Relaxed point defects in WMo3 (Fm-3m)

Each is one defect in a periodic cell, named by the atoms that it adds and removes. Nearby atoms may have rearranged, and its site needn't be the most stable one. Unless it was free, the lattice is the bulk crystal's, which may come from another functional.

One interstitial N atom (Mo48NW16), relaxed in LDA with the lattice free:
65
Lattice="-6.2842 6.2301 6.2301 -6.2842 -6.2302 6.2302 6.2842 -6.2301 6.2302" pbc="T T T"
Mo -1.564 1.539 1.561
W 0.022 -3.114 3.116
Mo 3.133 -3.114 3.116
W -3.137 -0.013 3.116
Mo 0.009 -0.013 3.116
Mo -1.516 -4.661 4.698
Mo 1.578 -4.672 4.687
Mo 4.676 -4.665 4.695
Mo -1.564 -1.565 4.67
Mo -1.564 1.539 4.67
W 0.022 -6.243 6.245
Mo 3.133 -6.243 6.245
Mo -6.27 -3.141 6.218
W -3.144 -3.139 6.22
Mo 0.014 -3.116 6.243
W 3.14 -3.117 6.242
W -6.262 -0.013 6.217
Mo -3.151 -0.013 6.217
W -0.017 -0.013 6.226
Mo -6.27 3.114 6.218
W -3.144 3.113 6.22
Mo -4.707 -4.696 7.775
Mo -1.564 -4.689 7.794
Mo 1.578 -4.672 7.799
Mo -7.8 -1.596 7.764
Mo -4.706 -1.584 7.775
Mo -1.609 -1.592 7.767
Mo -7.8 1.569 7.764
Mo -4.706 1.558 7.775
Mo -1.609 1.566 7.767
Mo -7.848 4.665 7.791
W -3.137 -6.243 9.346
Mo 0.009 -6.243 9.346
Mo -9.393 -3.139 9.346
W -6.262 -3.143 9.346
Mo -3.151 -3.142 9.346
W -0.017 -3.134 9.346
W -9.072 -0.013 9.346
Mo -6.195 -0.013 9.346
W -3.211 -0.013 9.346
Mo -0.333 -0.013 9.346
Mo -9.393 3.112 9.346
Mo -4.707 -7.791 10.917
Mo -1.564 -7.798 10.898
Mo 1.578 -7.815 10.894
Mo -4.707 -4.696 10.917
Mo -1.564 -4.689 10.898
Mo 1.578 -4.672 10.894
Mo -7.8 -1.596 10.929
Mo -4.706 -1.584 10.917
Mo -1.609 -1.592 10.925
Mo -3.109 -6.243 12.451
Mo -6.27 -3.141 12.474
W -3.144 -3.139 12.472
Mo -9.393 -0.013 12.471
W -0.017 -0.013 12.467
Mo -4.705 -7.77 14.05
Mo -4.705 -4.717 14.05
Mo -10.991 -1.561 14.005
Mo -7.848 -1.568 14.024
Mo -4.707 -1.585 14.029
N -4.704 -6.243 15.576
W -6.301 -3.123 15.576
Mo -4.705 -7.77 17.103
Mo -4.705 -4.717 17.103
